Relaxed structures from a DFT study of HNMe2 adsorbed on a free monolayer of MoS2, with one top S in 16 missing

They can include metastable forms and reference structures, such as a clean host or a free molecule. Learned potentials proposed many of the starting structures, and made any amorphous part.

A slab (C2H7Mo16NS31), relaxed in r2SCAN+rVV10 with the first atom held:
57
Lattice="12.6927 0 0 -6.3464 10.9922 0 0 0 24" pbc="T T F"
S 1.587 0.916 5.052
S 6.332 9.179 5.005
S 4.751 0.936 5.102
S 7.913 0.936 5.102
S 11.077 0.916 5.051
S -0.014 3.681 5.075
S 3.17 3.679 5.089
S 6.332 3.679 5.104
S 9.493 3.679 5.089
S -1.607 6.433 5.073
S 1.577 6.433 5.073
S 4.769 6.427 5.055
S 7.894 6.427 5.055
S -3.194 9.203 5.056
S -0.015 9.195 5.09
S 3.165 9.203 5.056
Mo -0.015 1.82 6.607
Mo 3.154 1.841 6.64
Mo 9.51 1.841 6.64
Mo -1.606 4.597 6.631
Mo 1.577 4.597 6.631
Mo 4.752 4.609 6.647
Mo 7.912 4.609 6.647
Mo -3.215 7.363 6.609
Mo -0.015 7.353 6.624
Mo 3.186 7.363 6.609
Mo 6.332 7.403 6.573
Mo -4.822 10.068 6.572
Mo 4.794 10.068 6.572
Mo 6.332 1.85 6.664
Mo -1.611 10.097 6.651
Mo 1.582 10.097 6.65
S 1.527 0.866 8.162
S 4.732 0.932 8.209
S 7.932 0.932 8.209
S 11.136 0.866 8.162
S -0.014 3.662 8.17
S 3.154 3.684 8.197
S 6.332 3.696 8.212
S 9.51 3.684 8.197
S -1.617 6.444 8.171
S 1.588 6.444 8.171
S 4.783 6.507 8.165
S 7.88 6.507 8.165
S -3.274 9.175 8.165
S -0.015 9.168 8.196
S 3.245 9.175 8.165
N -0.013 10.83 10.829
H 6.331 0.828 11.04
H -1.268 9.173 10.972
H 1.251 9.18 10.97
H -2.099 10.732 10.967
H 2.072 10.743 10.966
C -1.22 10.203 11.338
C 1.197 10.209 11.337
H -1.265 10.169 12.438
H 1.243 10.175 12.437

A slab (C2H7Mo16NS31), relaxed in r2SCAN+rVV10 with the first atom held:
57
Lattice="12.6927 0 0 -6.3464 10.9922 0 0 0 24" pbc="T T F"
S 1.587 0.916 5.052
S -3.194 9.199 5.05
S 6.332 9.178 5.004
S 4.75 0.935 5.099
S 7.916 0.935 5.101
S 11.077 0.914 5.053
S -0.015 3.677 5.077
S 3.168 3.675 5.089
S 6.334 3.676 5.1
S 9.496 3.676 5.091
S -1.602 6.429 5.076
S 1.575 6.43 5.076
S 4.769 6.425 5.051
S 7.896 6.423 5.052
S -0.013 9.188 5.089
S 3.169 9.201 5.053
Mo -0.016 1.816 6.609
Mo 3.153 1.837 6.643
Mo 9.512 1.838 6.644
Mo -1.605 4.594 6.634
Mo 1.577 4.594 6.633
Mo 4.753 4.605 6.642
Mo 7.912 4.607 6.646
Mo -3.214 7.359 6.606
Mo -0.014 7.35 6.633
Mo 3.187 7.361 6.607
Mo 6.334 7.399 6.57
Mo -4.819 10.065 6.568
Mo -1.611 10.094 6.642
Mo 1.585 10.094 6.644
Mo 4.794 10.067 6.574
Mo 6.333 1.849 6.66
S 1.526 0.861 8.162
S 4.734 0.926 8.208
S 7.93 0.927 8.209
S 11.136 0.862 8.167
S -0.014 3.658 8.174
S 3.155 3.682 8.196
S 6.332 3.693 8.208
S 9.51 3.683 8.198
S -1.619 6.44 8.172
S 1.592 6.44 8.172
S 4.785 6.499 8.159
S 7.881 6.507 8.166
S -3.267 9.171 8.158
S -0.014 9.173 8.196
S 3.242 9.175 8.162
H 6.652 9.094 9.536
N 6.434 9.413 10.475
H 4.671 8.285 10.564
H -4.41 10.376 10.684
C 5.586 8.438 11.137
C -5.03 9.652 11.212
H 6.072 7.458 11.284
H -4.433 8.74 11.38
H 5.305 8.82 12.121
H -5.279 10.072 12.189

A slab (C2H7Mo16NS31), relaxed in r2SCAN+rVV10 with the first atom held:
57
Lattice="12.6927 0 0 -6.3464 10.9922 0 0 0 24" pbc="T T F"
S 1.587 0.916 5.052
S 6.33 9.177 5.001
S 4.749 0.936 5.105
S 7.912 0.936 5.105
S 11.073 0.918 5.051
S -0.015 3.681 5.08
S 3.168 3.678 5.095
S 6.33 3.678 5.106
S 9.494 3.678 5.094
S -1.604 6.431 5.082
S 1.573 6.431 5.082
S 4.767 6.425 5.057
S 7.894 6.425 5.056
S -3.196 9.2 5.056
S -0.016 9.189 5.096
S 3.163 9.2 5.054
Mo -0.017 1.818 6.607
Mo 3.153 1.839 6.646
Mo 9.509 1.84 6.646
Mo -1.607 4.595 6.638
Mo 1.576 4.595 6.638
Mo 7.91 4.607 6.649
Mo -3.216 7.361 6.612
Mo -0.016 7.351 6.639
Mo 3.185 7.362 6.612
Mo 6.331 7.403 6.573
Mo -4.825 10.066 6.569
Mo -1.614 10.095 6.649
Mo 1.583 10.095 6.649
Mo 4.792 10.068 6.567
Mo 6.33 1.85 6.665
Mo 4.751 4.609 6.65
S 1.526 0.862 8.16
S 4.731 0.928 8.213
S 7.929 0.928 8.213
S 11.137 0.862 8.162
S -0.016 3.656 8.177
S 3.153 3.683 8.202
S 6.331 3.695 8.214
S 9.508 3.683 8.201
S -1.622 6.441 8.178
S 1.591 6.441 8.178
S 4.785 6.509 8.168
S 7.878 6.505 8.166
S -3.276 9.175 8.165
S -0.016 9.174 8.202
S 3.246 9.176 8.165
H 6.211 9.748 9.914
H 7.264 8.466 10.561
H -4.221 10.477 10.671
H 0.19 1.08 10.767
C 6.755 9.399 10.812
N -4.985 10.362 11.326
C 0.753 0.653 11.617
H 6.009 9.182 11.58
H 1.519 1.369 11.915
H 0.053 0.54 12.448

A slab (C2H7Mo16NS31), relaxed in r2SCAN+rVV10 with the first atom held:
57
Lattice="12.6927 0 0 -6.3464 10.9922 0 0 0 24" pbc="T T F"
S 1.587 0.916 5.052
S 11.078 0.915 5.048
S 4.77 6.425 5.05
S 3.168 9.199 5.047
S 6.333 9.178 5.002
S 4.747 0.935 5.099
S 7.915 0.936 5.094
S -0.015 3.679 5.075
S 3.168 3.675 5.089
S 6.332 3.679 5.097
S 9.496 3.678 5.087
S -1.603 6.431 5.075
S 1.574 6.429 5.074
S 7.896 6.425 5.051
S -3.195 9.2 5.051
S -0.016 9.188 5.088
Mo -0.015 1.818 6.606
Mo 3.153 1.839 6.644
Mo 9.511 1.839 6.637
Mo -1.606 4.595 6.632
Mo 1.576 4.595 6.632
Mo 4.752 4.608 6.642
Mo 7.912 4.607 6.642
Mo -0.014 7.35 6.631
Mo -3.214 7.361 6.606
Mo 3.186 7.361 6.603
Mo 6.333 7.401 6.569
Mo -4.822 10.066 6.569
Mo -1.613 10.095 6.643
Mo 1.585 10.094 6.639
Mo 4.792 10.066 6.567
Mo 6.332 1.85 6.655
S 1.525 0.862 8.162
S 4.737 0.928 8.207
S 7.931 0.928 8.197
S 11.134 0.862 8.161
S -0.015 3.659 8.172
S 3.155 3.684 8.196
S 6.332 3.694 8.206
S 9.508 3.681 8.195
S -1.62 6.44 8.171
S 1.592 6.441 8.17
S 4.784 6.505 8.16
S 7.88 6.505 8.162
S -3.272 9.173 8.162
S -0.012 9.173 8.194
S 3.244 9.173 8.158
H -0.003 10.97 10.424
H 2.49 10.905 10.77
H 7.644 2.081 10.872
H 1.581 9.424 11.164
N 6.779 0.171 11.318
H 5.928 2.08 11.347
C 1.704 10.478 11.42
C 6.892 1.6 11.523
H 2.066 10.538 12.45
H 7.184 1.795 12.558
